Relaxed point defects in Mg3P2O8 (R-3m)

Each is one defect in a periodic cell, named by the atoms that it adds and removes. Nearby atoms may have rearranged, and its site needn't be the most stable one. Unless it was free, the lattice is the bulk crystal's, which may come from another functional.

O in place of one P atom (Mg24O65P15, charge -3), loosely relaxed in r2SCAN:
104
Lattice="-5.8475 3.376 8.5707 -5.8475 -3.376 -8.5707 0 -6.7521 8.5707" pbc="T T T"
O -5.847 -3.45 -5.692
Mg -5.847 -4.924 -4.689
O -7.089 -2.511 -3.293
O -4.605 -2.511 -3.292
O -5.847 -5.979 -3.176
O -5.848 -3.264 -3.072
Mg -8.719 -3.34 -2.237
Mg -2.976 -3.341 -2.236
O -7.132 -4.15 -1.101
O -4.563 -4.15 -1.101
O -8.679 -1.708 -1.082
O -3.015 -1.707 -1.082
O -5.847 -6.863 -0.95
O -5.847 -1.909 -1.032
P -5.848 -3.405 -0.694
P -8.661 -1.694 0.521
P -3.034 -1.692 0.522
P -5.848 -6.818 0.579
O -5.847 -3.423 0.933
O -9.873 -0.939 0.908
O -1.823 -0.937 0.91
O -7.128 -6.043 1.007
O -4.568 -6.044 1.007
O -8.669 -3.17 0.985
O -3.026 -3.169 0.985
O -7.373 -0.98 0.996
O -4.322 -0.979 0.997
O -5.847 -8.246 1.061
Mg -10.295 0.671 2.023
Mg -1.4 0.674 2.027
Mg -7.269 -4.267 2.058
Mg -4.425 -4.267 2.058
Mg -10.19 -4.065 2.07
Mg -1.505 -4.065 2.07
Mg -5.848 -1.724 2.113
Mg -7.309 0.822 2.138
Mg -4.386 0.821 2.137
Mg -8.726 -6.773 2.151
Mg -2.97 -6.773 2.151
O -7.134 -7.465 3.241
O -4.562 -7.464 3.242
O -5.848 -5.296 3.206
O -8.702 -5.067 3.225
O -2.994 -5.067 3.225
O -7.418 -2.458 3.258
O -4.277 -2.458 3.258
O -9.933 -2.446 3.281
O -1.761 -2.445 3.282
O -8.663 -0.246 3.262
O -3.031 -0.246 3.264
O -5.847 0.022 3.26
P -5.848 -6.777 3.68
P -8.678 -1.704 3.717
P -3.016 -1.704 3.717
P -8.604 -5.091 4.821
P -3.089 -5.09 4.822
P -5.848 0.058 4.863
O -5.847 -6.711 5.284
O -8.666 -6.551 5.284
O -3.03 -6.55 5.284
O -9.805 -4.333 5.302
O -7.351 -4.34 5.287
O -4.344 -4.341 5.287
O -1.888 -4.332 5.303
O -8.719 -1.691 5.316
O -2.975 -1.691 5.317
O -5.847 -1.414 5.312
O -7.116 0.802 5.299
O -4.58 0.802 5.299
Mg -7.263 -7.585 6.404
Mg -4.432 -7.585 6.404
Mg -7.285 -2.486 6.445
Mg -4.409 -2.486 6.446
Mg -5.847 -5.052 6.455
Mg -10.238 -7.485 6.551
Mg -1.457 -7.484 6.55
Mg -10.204 -2.638 6.585
Mg -1.491 -2.638 6.585
O -7.125 -0.683 7.51
O -4.57 -0.682 7.51
O -5.848 1.513 7.53
O -9.924 -5.791 7.556
O -7.406 -5.792 7.563
O -4.288 -5.791 7.563
O -1.77 -5.791 7.556
O -8.66 -3.588 7.575
O -3.035 -3.588 7.576
O -5.847 -3.322 7.585
P -8.693 -5.069 8.012
P -3 -5.069 8.012
P -5.848 0.047 8.002
P -5.848 -3.319 9.185
O -8.717 -5.064 9.611
O -2.978 -5.063 9.611
O -5.848 -4.791 9.624
O -7.117 -2.589 9.648
O -4.578 -2.589 9.648
O -5.848 -0.028 9.55
O -7.116 -4.078 11.836
O -4.579 -4.078 11.836
O -5.847 -1.844 11.93
P -5.848 -3.37 12.303
O -5.847 -3.304 13.888
Mg -5.847 -1.179 13.933

O in place of one P atom (Mg24O65P15, charge -5), loosely relaxed in r2SCAN:
104
Lattice="-5.8475 3.376 8.5707 -5.8475 -3.376 -8.5707 0 -6.7521 8.5707" pbc="T T T"
Mg -7.004 -2.708 -6.629
O -5.76 -3.39 -5.494
Mg -5.87 -5.037 -4.781
Mg -4.356 -2.496 -4.804
O -5.837 -6.032 -3.233
O -7.32 -2.538 -3.152
O -3.542 -2.048 -3.212
O -6.07 -3.269 -2.845
Mg -4.419 -0.825 -2.067
Mg -10.439 -0.716 -1.724
O -4.586 -4.117 -1.248
P -5.934 -3.34 -1.071
O -8.768 -1.686 -1.065
O -5.869 -6.809 -0.995
O -7.264 -4.17 -1.04
O -5.884 -1.773 -1.049
O -2.911 -1.661 -0.97
P -5.874 -6.789 0.541
P -8.774 -1.678 0.536
P -2.926 -1.659 0.568
O -5.844 -3.381 0.797
O -10.003 -0.97 0.906
O -5.877 -8.192 1.013
O -7.149 -6.016 0.987
O -4.589 -6.008 0.962
O -8.735 -3.168 0.989
O -2.954 -3.16 0.985
O -7.464 -0.974 0.993
O -1.708 -0.958 1.035
O -4.23 -0.939 1.008
Mg -7.267 -4.221 1.904
Mg -4.446 -4.201 1.897
Mg -5.838 -1.734 1.933
Mg -8.696 -6.788 2.121
Mg -3.037 -6.766 2.092
Mg -10.183 -4.109 2.09
Mg -1.514 -4.097 2.101
Mg -7.362 0.764 2.101
Mg -4.321 0.794 2.14
O -3.052 -4.99 3.147
O -7.135 -7.431 3.239
O -4.602 -7.365 3.246
O -5.876 -5.228 3.18
O -8.695 -5.065 3.185
O -7.394 -2.49 3.219
O -4.26 -2.431 3.2
O -5.811 -0.053 3.203
O -9.911 -2.48 3.282
O -1.765 -2.447 3.265
O -8.632 -0.302 3.287
O -2.985 -0.236 3.257
P -5.895 -6.68 3.682
P -8.641 -1.762 3.717
P -3.016 -1.685 3.7
P -3.145 -4.948 4.744
P -8.628 -5.102 4.787
P -5.756 -0.07 4.807
O -8.685 -6.546 5.245
O -3.128 -6.368 5.207
O -4.399 -4.222 5.249
O -1.916 -4.233 5.214
O -5.87 -6.701 5.276
O -9.843 -4.357 5.257
O -7.378 -4.344 5.268
O -8.691 -1.734 5.309
O -2.984 -1.701 5.295
O -5.789 -1.537 5.28
O -6.995 0.636 5.273
O -4.519 0.684 5.264
Mg -1.836 -7.711 5.882
Mg -7.357 -7.569 6.383
Mg -5.857 -5.065 6.441
Mg -7.267 -2.55 6.405
Mg -4.393 -2.526 6.444
Mg -2.976 0.022 6.399
Mg -10.199 -2.623 6.515
Mg -1.49 -2.557 6.512
Mg -8.701 0.001 6.5
O -1.765 -5.82 7.438
O -7.433 -5.776 7.523
O -4.284 -5.762 7.542
O -9.949 -5.718 7.538
O -8.671 -3.558 7.529
O -3.003 -3.594 7.538
O -7.116 -0.818 7.531
O -4.577 -0.783 7.53
O -5.893 1.374 7.544
O -5.846 -3.368 7.597
P -2.956 -5.084 7.965
P -8.702 -5.035 8.018
P -5.854 -0.055 8.022
P -5.844 -3.369 9.195
O -2.924 -5.081 9.567
O -8.645 -4.995 9.57
O -5.834 -4.836 9.644
O -5.853 -0.125 9.574
O -7.104 -2.636 9.674
O -4.571 -2.639 9.652
O -4.587 -4.105 11.837
O -7.143 -4.113 11.898
O -5.862 -1.885 11.954
P -5.845 -3.401 12.323
O -5.885 -3.363 13.907
Mg -5.895 -1.248 14.121

O in place of one P atom (Mg24O65P15, charge -2, atomic moments summing to 0.9 μB), loosely relaxed in r2SCAN:
104
Lattice="-5.8475 3.376 8.5707 -5.8475 -3.376 -8.5707 0 -6.7521 8.5707" pbc="T T T"
O -5.848 -3.484 -5.638
Mg -5.847 -5.148 -4.878
O -5.847 -3.147 -3.403
O -7.063 -2.44 -3.269
O -4.632 -2.441 -3.269
O -5.847 -5.943 -3.21
O -7.11 -4.131 -1.144
O -4.585 -4.131 -1.144
O -8.685 -1.701 -1.079
O -3.01 -1.701 -1.079
O -5.848 -6.865 -0.955
O -5.847 -1.924 -1.046
P -5.847 -3.404 -0.662
P -8.668 -1.698 0.529
P -3.027 -1.698 0.529
P -5.848 -6.831 0.578
O -5.847 -3.431 0.941
O -9.889 -0.958 0.934
O -1.806 -0.958 0.934
O -7.124 -6.056 1.014
O -4.572 -6.056 1.015
O -8.654 -3.179 0.973
O -3.041 -3.179 0.973
O -7.383 -0.975 0.996
O -4.312 -0.975 0.997
O -5.848 -8.267 1.068
Mg -10.175 -4.117 2.032
Mg -1.52 -4.117 2.033
Mg -10.276 0.684 2.019
Mg -1.419 0.684 2.019
Mg -7.269 -4.272 2.081
Mg -4.426 -4.272 2.081
Mg -5.847 -1.712 2.12
Mg -7.304 0.831 2.149
Mg -4.391 0.831 2.149
Mg -8.726 -6.782 2.167
Mg -2.969 -6.782 2.167
O -5.847 -5.314 3.213
O -8.696 -5.077 3.231
O -2.999 -5.077 3.231
O -7.123 -7.501 3.252
O -4.572 -7.501 3.252
O -9.903 -2.486 3.255
O -1.792 -2.486 3.256
O -7.405 -2.445 3.26
O -4.289 -2.445 3.26
O -8.695 -0.248 3.266
O -2.999 -0.248 3.266
O -5.847 0.02 3.269
P -5.848 -6.788 3.694
P -8.673 -1.71 3.717
P -3.021 -1.71 3.717
P -8.609 -5.087 4.827
P -3.086 -5.087 4.828
P -5.848 0.058 4.872
O -5.847 -6.71 5.297
O -8.659 -6.545 5.294
O -3.036 -6.546 5.295
O -9.811 -4.328 5.306
O -7.354 -4.332 5.285
O -4.341 -4.332 5.285
O -1.884 -4.328 5.307
O -8.727 -1.685 5.314
O -2.967 -1.685 5.314
O -5.847 -1.413 5.325
O -7.12 0.798 5.306
O -4.575 0.798 5.306
Mg -5.847 -5.028 6.447
Mg -7.286 -2.49 6.449
Mg -4.408 -2.49 6.449
Mg -8.78 0.025 6.372
Mg -2.913 0.026 6.371
Mg -10.241 -7.473 6.539
Mg -7.269 -7.522 6.467
Mg -4.426 -7.523 6.466
Mg -1.454 -7.473 6.539
Mg -10.21 -2.631 6.567
Mg -1.485 -2.63 6.567
O -7.124 -0.679 7.531
O -4.57 -0.679 7.531
O -5.847 1.522 7.536
O -9.919 -5.796 7.57
O -7.4 -5.769 7.572
O -4.295 -5.769 7.572
O -1.776 -5.797 7.571
O -8.67 -3.578 7.579
O -3.025 -3.579 7.579
O -5.847 -3.322 7.587
P -8.696 -5.056 8.019
P -2.998 -5.056 8.019
P -5.847 0.06 8.013
P -5.848 -3.328 9.185
O -8.719 -5.062 9.62
O -2.977 -5.062 9.62
O -5.847 -4.797 9.63
O -7.118 -2.598 9.648
O -4.577 -2.598 9.647
O -5.847 -0.013 9.569
O -7.118 -4.076 11.842
O -4.577 -4.076 11.842
O -5.847 -1.843 11.927
P -5.847 -3.369 12.308
O -5.847 -3.294 13.892
Mg -5.847 -1.176 13.937

O in place of one P atom (Mg24O65P15, charge -4, atomic moments summing to 0.9 μB), loosely relaxed in r2SCAN:
104
Lattice="-5.8475 3.376 8.5707 -5.8475 -3.376 -8.5707 0 -6.7521 8.5707" pbc="T T T"
O -5.71 -3.468 -5.786
Mg -4.38 -2.493 -4.983
Mg -5.94 -4.978 -4.791
O -6.467 -3.086 -3.704
O -7.615 -2.409 -3.312
O -3.865 -2.291 -3.253
O -5.833 -5.966 -3.242
Mg -4.382 -0.884 -2.177
O -7.127 -4.126 -1.192
O -4.596 -4.132 -1.196
O -5.865 -1.932 -1.185
O -8.716 -1.71 -1.072
O -5.85 -6.745 -0.966
O -2.963 -1.699 -0.981
P -5.856 -3.395 -0.748
P -8.709 -1.709 0.53
P -5.847 -6.717 0.562
P -3.009 -1.724 0.572
O -5.848 -3.39 0.868
O -9.93 -1.018 0.932
O -5.825 -8.119 1.036
O -7.137 -5.954 1.003
O -4.572 -5.936 1.002
O -8.661 -3.213 0.964
O -3.038 -3.214 1.005
O -7.387 -1.009 0.976
O -4.301 -0.995 1.02
O -1.776 -1.045 1.027
Mg -1.13 0.637 1.67
Mg -7.284 -4.229 2.044
Mg -10.173 -4.083 2.046
Mg -8.693 -6.787 2.146
Mg -2.998 -6.763 2.082
Mg -4.435 -4.226 2.073
Mg -1.513 -4.112 2.068
Mg -5.857 -1.717 2.093
Mg -7.346 0.772 2.081
Mg -4.326 0.8 2.179
O -7.113 -7.397 3.249
O -5.871 -5.197 3.226
O -8.705 -5.068 3.223
O -2.995 -5.053 3.223
O -7.398 -2.51 3.246
O -5.836 -0.008 3.244
O -4.574 -7.319 3.265
O -9.921 -2.48 3.284
O -4.309 -2.488 3.263
O -1.803 -2.5 3.291
O -8.604 -0.317 3.268
O -3.044 -0.302 3.27
P -5.877 -6.664 3.704
P -8.654 -1.764 3.726
P -3.049 -1.735 3.731
P -8.62 -5.089 4.821
P -3.079 -5.056 4.819
P -5.819 0.016 4.85
O -5.861 -6.701 5.298
O -8.703 -6.538 5.277
O -3.003 -6.488 5.292
O -7.356 -4.358 5.294
O -9.815 -4.318 5.292
O -4.345 -4.328 5.295
O -1.88 -4.292 5.301
O -8.686 -1.745 5.317
O -2.999 -1.728 5.329
O -5.826 -1.459 5.308
O -7.054 0.76 5.302
O -4.565 0.76 5.296
Mg -7.327 -7.571 6.391
Mg -1.551 -7.563 6.382
Mg -7.28 -2.535 6.449
Mg -4.408 -2.537 6.448
Mg -8.716 0.013 6.419
Mg -3.008 0.003 6.408
Mg -5.847 -5.082 6.49
Mg -10.196 -2.623 6.525
Mg -1.476 -2.603 6.522
Mg -10.281 -7.475 6.614
O -7.426 -5.794 7.55
O -7.127 -0.733 7.532
O -4.592 -0.72 7.534
O -5.881 1.479 7.53
O -1.744 -5.866 7.581
O -9.941 -5.772 7.552
O -4.266 -5.809 7.566
O -8.676 -3.577 7.557
O -2.995 -3.624 7.571
O -5.836 -3.352 7.589
P -8.713 -5.061 8.03
P -2.97 -5.104 8.01
P -5.864 0.027 8.016
P -5.828 -3.348 9.19
O -2.923 -5.094 9.611
O -8.66 -5.014 9.587
O -5.814 -4.816 9.625
O -7.092 -2.608 9.646
O -4.557 -2.612 9.643
O -5.86 -0.051 9.566
O -7.123 -4.098 11.828
O -4.576 -4.095 11.83
O -5.853 -1.867 11.921
P -5.851 -3.4 12.294
O -5.856 -3.315 13.876
Mg -5.845 -1.173 13.877

Mg in place of one O atom (Mg25O63P16, charge +2), loosely relaxed in r2SCAN:
104
Lattice="-5.8475 3.376 8.5707 -5.8475 -3.376 -8.5707 0 -6.7521 8.5707" pbc="T T T"
O -5.843 -3.4 -5.352
P -5.834 -3.437 -3.756
O -5.824 -4.888 -3.277
O -7.127 -2.733 -3.319
O -4.582 -2.675 -3.298
Mg -5.835 -8.432 -2.111
Mg -4.388 -5.925 -2.108
Mg -2.924 -3.392 -2.109
Mg -1.45 -0.839 -2.109
O -5.86 -1.797 -1.058
O -8.686 -1.632 -1.051
O -5.888 -6.731 -1.029
O -7.113 -4.044 -1.034
O -4.589 -4.035 -1.026
O -2.986 -1.653 -1.036
P -5.855 -3.313 -0.574
Mg -5.811 -0.023 -0.002
P -8.71 -1.643 0.55
P -5.888 -6.732 0.56
P -2.974 -1.661 0.559
O -5.902 -8.199 1.017
O -7.164 -5.995 1.017
O -4.625 -5.986 1.016
O -5.857 -3.288 1.022
O -8.703 -3.1 1.008
O -2.974 -3.118 1.018
O -9.978 -0.933 1.008
O -7.4 -0.865 0.999
O -4.286 -0.904 1.026
O -1.713 -0.934 1.019
Mg -4.417 -9.278 2.071
Mg -2.946 -6.731 2.07
Mg -7.325 -4.216 2.104
Mg -4.38 -4.208 2.102
Mg -10.236 -4.22 2.168
Mg -5.861 -1.757 2.41
Mg -7.412 0.901 2.407
Mg -4.334 0.885 2.411
O -4.59 -7.479 3.235
O -2.904 -5.06 3.219
O -7.151 -7.488 3.255
O -5.864 -5.259 3.255
O -8.769 -5.067 3.266
O -10.052 -2.445 3.256
O -7.519 -2.448 3.288
O -4.186 -2.428 3.279
O -1.65 -2.425 3.263
O -8.795 -0.25 3.288
O -2.916 -0.227 3.279
O -5.864 0.007 3.336
P -5.864 -6.745 3.645
P -8.796 -1.714 3.742
P -2.912 -1.697 3.731
P -2.867 -5.048 4.815
P -8.795 -5.052 4.865
P -5.857 0.003 4.941
O -5.858 -6.748 5.263
O -8.779 -6.518 5.34
O -2.901 -6.514 5.272
O -10.056 -4.324 5.314
O -7.518 -4.334 5.341
O -4.124 -4.282 5.251
O -1.606 -4.331 5.294
O -8.782 -1.705 5.337
O -2.926 -1.689 5.33
O -5.858 -1.474 5.363
O -7.138 0.742 5.361
O -4.578 0.742 5.363
Mg -7.383 -7.737 6.038
Mg -5.764 -4.934 6.042
Mg -4.313 -7.641 6.151
Mg -1.451 -2.54 6.383
Mg -10.247 -7.549 6.528
Mg -7.359 -2.548 6.528
Mg -4.383 -2.507 6.482
Mg -2.946 -0.019 6.483
O -4.3 -5.846 7.511
O -1.725 -5.827 7.545
O -2.98 -3.637 7.537
O -5.856 -3.48 7.521
O -10.077 -5.786 7.585
O -8.802 -3.576 7.586
O -7.124 -0.737 7.59
O -4.573 -0.738 7.59
O -5.85 1.471 7.591
P -8.719 -5.096 8.006
P -2.983 -5.093 7.997
P -5.85 -0.001 8.032
P -5.858 -3.454 9.121
O -3.006 -5.104 9.593
O -5.876 -4.978 9.57
O -7.107 -2.711 9.579
O -4.592 -2.733 9.579
O -5.84 -0.007 9.625
O -8.767 -5.069 9.672
Mg -1.471 -5.922 10.674
Mg -2.937 -3.368 10.675
Mg -7.294 -0.847 10.714
Mg -5.838 1.673 10.712
O -5.834 -1.891 11.828
O -7.106 -4.077 11.858
O -4.564 -4.084 11.858
P -5.838 -3.345 12.312
O -5.84 -3.361 13.907

Mg in place of one O atom (Mg25O63P16, charge +4), loosely relaxed in r2SCAN:
104
Lattice="-5.8475 3.376 8.5707 -5.8475 -3.376 -8.5707 0 -6.7521 8.5707" pbc="T T T"
Mg -4.373 -2.586 -6.25
O -5.874 -3.426 -5.346
P -5.867 -3.46 -3.755
O -5.87 -4.91 -3.288
O -7.153 -2.763 -3.316
O -4.6 -2.703 -3.325
Mg -4.464 -5.839 -2.246
O -5.842 -1.815 -1.071
O -8.683 -1.574 -1.071
O -5.876 -6.737 -1.037
O -7.114 -4.054 -1.021
O -4.59 -4.061 -1.041
O -2.98 -1.657 -1.049
P -5.847 -3.324 -0.578
Mg -5.658 -0.112 0.011
P -2.935 -1.683 0.547
P -8.701 -1.581 0.529
P -5.916 -6.713 0.554
O -7.385 -0.772 0.936
O -5.82 -8.193 0.992
O -4.588 -6.054 0.993
O -7.169 -5.992 1.027
O -5.839 -3.295 1.02
O -2.939 -3.143 0.988
O -8.682 -3.031 1.001
O -1.673 -0.95 0.988
O -9.956 -0.853 1.009
O -4.233 -0.933 1.051
Mg -7.33 -4.186 2.106
Mg -4.344 -4.191 2.078
Mg -1.466 0.792 2.076
Mg -10.242 -4.214 2.196
Mg -2.874 -6.738 2.315
Mg -7.319 0.848 2.347
Mg -5.805 -1.783 2.445
Mg -4.28 0.847 2.446
O -7.135 -7.502 3.246
O -5.844 -5.265 3.245
O -2.896 -5.02 3.225
O -1.624 -2.441 3.247
O -4.575 -7.487 3.266
O -8.766 -5.07 3.31
O -4.151 -2.451 3.272
O -10.031 -2.416 3.252
O -7.492 -2.445 3.287
O -8.734 -0.232 3.281
O -2.875 -0.247 3.273
O -5.83 -0.011 3.336
P -5.863 -6.746 3.649
P -8.765 -1.704 3.731
P -2.88 -1.715 3.731
P -2.864 -5.009 4.815
P -8.81 -5.044 4.908
P -5.838 -0.006 4.939
O -2.886 -6.485 5.246
O -5.869 -6.741 5.266
O -10.078 -4.312 5.341
O -1.61 -4.281 5.282
O -4.111 -4.243 5.252
O -8.765 -1.694 5.326
O -2.921 -1.692 5.326
O -8.794 -6.496 5.429
O -7.543 -4.334 5.429
O -5.834 -1.487 5.356
O -7.114 0.73 5.368
O -4.554 0.729 5.357
Mg -7.393 -7.779 5.958
Mg -5.731 -4.905 5.965
Mg -4.293 -7.653 6.107
Mg -0.101 -5.033 6.322
Mg -1.488 -2.52 6.419
Mg -7.298 -2.485 6.457
Mg -4.37 -2.506 6.5
Mg -8.75 -0.021 6.489
Mg -2.94 -0.03 6.501
Mg -7.282 2.522 6.488
Mg -4.423 2.496 6.46
O -4.277 -5.85 7.498
O -1.704 -5.812 7.53
O -2.971 -3.631 7.55
O -5.905 -3.51 7.497
O -10.172 -5.745 7.593
O -8.887 -3.52 7.594
O -7.095 -0.755 7.592
O -4.544 -0.754 7.595
O -5.819 1.456 7.593
P -2.972 -5.093 7.992
P -5.82 -0.018 8.035
P -9.421 -4.696 8.307
P -5.911 -3.493 9.097
O -5.957 -5.038 9.5
O -2.991 -5.115 9.59
O -7.168 -2.77 9.577
O -4.644 -2.789 9.571
O -5.814 -0.022 9.625
O -8.857 -5.02 9.675
Mg -2.968 -3.378 10.676
Mg -7.294 -0.842 10.679
Mg -5.844 1.671 10.677
O -7.093 -4.137 11.848
O -5.846 -1.924 11.822
O -4.555 -4.11 11.855
P -5.832 -3.377 12.3
O -5.841 -3.382 13.894

Mg in place of one O atom (Mg25O63P16, charge +3, atomic moments summing to 0.6 μB), loosely relaxed in r2SCAN:
104
Lattice="-5.8475 3.376 8.5707 -5.8475 -3.376 -8.5707 0 -6.7521 8.5707" pbc="T T T"
Mg -4.418 -2.539 -6.402
O -5.853 -3.418 -5.347
P -5.844 -3.46 -3.756
O -5.841 -4.909 -3.277
O -7.138 -2.767 -3.32
O -4.589 -2.696 -3.306
Mg -7.384 -1.029 -2.596
Mg -4.438 -5.879 -2.165
Mg -2.916 -3.395 -2.096
Mg -10.265 -0.831 -2.083
Mg -1.443 -0.845 -2.096
O -5.851 -1.804 -1.069
O -8.682 -1.596 -1.072
O -5.882 -6.734 -1.016
O -7.114 -4.045 -1.023
O -4.59 -4.043 -1.027
O -2.98 -1.658 -1.04
P -5.851 -3.316 -0.572
Mg -5.69 -0.094 0.017
P -8.705 -1.606 0.53
P -5.891 -6.729 0.576
P -2.943 -1.68 0.556
O -7.393 -0.799 0.947
O -5.891 -8.196 1.041
O -7.166 -5.993 1.031
O -4.621 -5.997 1.041
O -5.848 -3.279 1.025
O -8.685 -3.058 0.998
O -2.948 -3.138 1.005
O -9.968 -0.892 0.997
O -4.244 -0.928 1.047
O -1.683 -0.947 1.006
Mg -7.325 -4.206 2.098
Mg -4.365 -4.206 2.088
Mg -1.466 0.815 2.089
Mg -2.936 -6.724 2.168
Mg -10.24 -4.218 2.183
Mg -5.829 -1.774 2.447
Mg -7.373 0.878 2.358
Mg -4.304 0.868 2.445
O -2.892 -5.041 3.224
O -10.045 -2.431 3.247
O -7.156 -7.49 3.279
O -4.59 -7.48 3.266
O -5.864 -5.253 3.279
O -8.766 -5.069 3.291
O -7.511 -2.442 3.284
O -4.163 -2.443 3.279
O -1.633 -2.435 3.257
O -8.777 -0.237 3.27
O -2.892 -0.24 3.279
O -5.854 0.002 3.333
P -5.87 -6.741 3.659
P -8.788 -1.703 3.73
P -2.891 -1.709 3.735
P -2.852 -5.028 4.815
P -8.803 -5.048 4.886
P -5.852 0 4.938
O -4.1 -4.255 5.25
O -5.863 -6.745 5.28
O -2.886 -6.497 5.264
O -10.065 -4.319 5.329
O -1.595 -4.307 5.294
O -8.782 -1.696 5.326
O -2.918 -1.694 5.332
O -8.782 -6.504 5.398
O -7.531 -4.338 5.398
O -5.85 -1.48 5.356
O -7.129 0.738 5.363
O -4.57 0.739 5.356
Mg -5.727 -4.911 5.976
Mg -4.296 -7.65 6.118
Mg -0.054 -5.036 6.404
Mg -1.469 -2.53 6.427
Mg -7.337 -2.514 6.488
Mg -4.375 -2.504 6.492
Mg -2.944 -0.027 6.492
O -4.289 -5.85 7.502
O -1.718 -5.823 7.543
O -2.98 -3.636 7.548
O -5.884 -3.502 7.499
O -10.163 -5.76 7.598
O -8.867 -3.515 7.599
O -7.108 -0.746 7.586
O -4.557 -0.747 7.589
O -5.833 1.462 7.587
P -2.98 -5.095 7.999
P -5.834 -0.01 8.03
P -8.969 -4.952 8.09
P -5.887 -3.478 9.101
O -5.929 -5.017 9.519
O -3.01 -5.116 9.595
O -4.62 -2.769 9.569
O -7.137 -2.741 9.568
O -5.824 -0.016 9.621
O -8.822 -5.037 9.663
Mg -2.945 -3.373 10.669
Mg -7.294 -0.845 10.692
Mg -5.84 1.672 10.691
O -7.109 -4.1 11.84
O -5.842 -1.904 11.818
O -4.566 -4.093 11.854
P -5.845 -3.357 12.3
O -5.848 -3.366 13.896

Mg in place of one O atom (Mg25O63P16, charge +1, atomic moments summing to 0.4 μB), loosely relaxed in r2SCAN:
104
Lattice="-5.8475 3.376 8.5707 -5.8475 -3.376 -8.5707 0 -6.7521 8.5707" pbc="T T T"
O -5.849 -3.381 -5.341
P -5.841 -3.4 -3.741
O -5.847 -4.86 -3.28
O -7.115 -2.666 -3.292
O -4.569 -2.668 -3.289
Mg -5.845 -8.427 -2.123
Mg -4.398 -5.919 -2.124
Mg -8.774 -3.37 -2.107
Mg -2.928 -3.396 -2.104
Mg -1.449 -0.834 -2.105
O -5.896 -6.727 -1.05
O -7.112 -4.087 -1.03
O -4.574 -4.109 -1.02
O -5.808 -1.894 -1.023
O -2.978 -1.658 -1.03
O -8.695 -1.636 -1.034
P -5.838 -3.38 -0.562
P -5.891 -6.73 0.539
P -2.982 -1.657 0.564
P -8.715 -1.645 0.558
O -5.908 -8.195 0.995
O -7.168 -5.993 0.99
O -4.632 -5.983 0.996
O -5.853 -3.337 1.036
O -8.708 -3.104 1.018
O -2.982 -3.115 1.026
O -9.986 -0.938 1.02
O -7.406 -0.875 1.01
O -4.293 -0.9 1.027
O -1.72 -0.928 1.026
Mg -4.424 -9.269 2.058
Mg -2.958 -6.729 2.06
Mg -7.322 -4.229 2.109
Mg -4.391 -4.223 2.113
Mg -10.233 -4.221 2.174
Mg -11.689 -1.694 2.15
Mg -5.863 -1.752 2.375
Mg -7.416 0.904 2.37
Mg -4.34 0.885 2.374
O -7.143 -7.486 3.193
O -4.574 -7.489 3.157
O -5.861 -5.266 3.194
O -2.922 -5.063 3.23
O -8.764 -5.07 3.269
O -10.054 -2.441 3.26
O -7.518 -2.446 3.282
O -4.192 -2.427 3.282
O -1.654 -2.423 3.262
O -8.794 -0.247 3.283
O -2.92 -0.224 3.282
O -5.867 0.009 3.329
P -5.847 -6.755 3.584
P -8.792 -1.71 3.738
P -2.917 -1.694 3.73
P -2.903 -5.061 4.83
P -8.782 -5.06 4.873
P -5.86 0.005 4.935
O -5.807 -6.778 5.152
O -8.768 -6.525 5.343
O -2.901 -6.53 5.281
O -10.05 -4.328 5.304
O -7.507 -4.34 5.344
O -4.176 -4.325 5.279
O -1.642 -4.327 5.291
O -8.781 -1.703 5.33
O -2.933 -1.685 5.327
O -5.863 -1.471 5.359
O -7.139 0.743 5.363
O -4.583 0.745 5.359
Mg -7.289 -7.625 6.187
Mg -4.346 -7.623 6.197
Mg -5.816 -5.071 6.188
Mg -1.466 -2.532 6.395
Mg -10.231 -7.529 6.525
Mg -7.369 -2.57 6.526
Mg -4.395 -2.536 6.463
O -4.191 -5.841 7.549
O -2.943 -3.616 7.541
O -5.857 -3.471 7.537
O -10.147 -5.762 7.586
O -1.656 -5.804 7.55
O -8.859 -3.52 7.587
O -7.121 -0.738 7.592
O -4.57 -0.739 7.586
O -5.846 1.47 7.593
P -8.77 -5.062 7.99
P -2.919 -5.074 8.009
P -5.846 -0.003 8.031
Mg -5.852 -6.753 8.483
P -5.858 -3.45 9.13
O -2.962 -5.083 9.606
O -5.871 -4.969 9.582
O -7.106 -2.703 9.591
O -4.591 -2.727 9.589
O -5.841 -0.006 9.63
O -8.792 -5.053 9.678
Mg -1.464 -5.906 10.683
Mg -2.924 -3.365 10.681
Mg -7.303 -0.849 10.722
O -5.838 -1.891 11.831
O -7.108 -4.079 11.854
O -4.566 -4.085 11.853
P -5.84 -3.35 12.309
O -5.84 -3.363 13.901
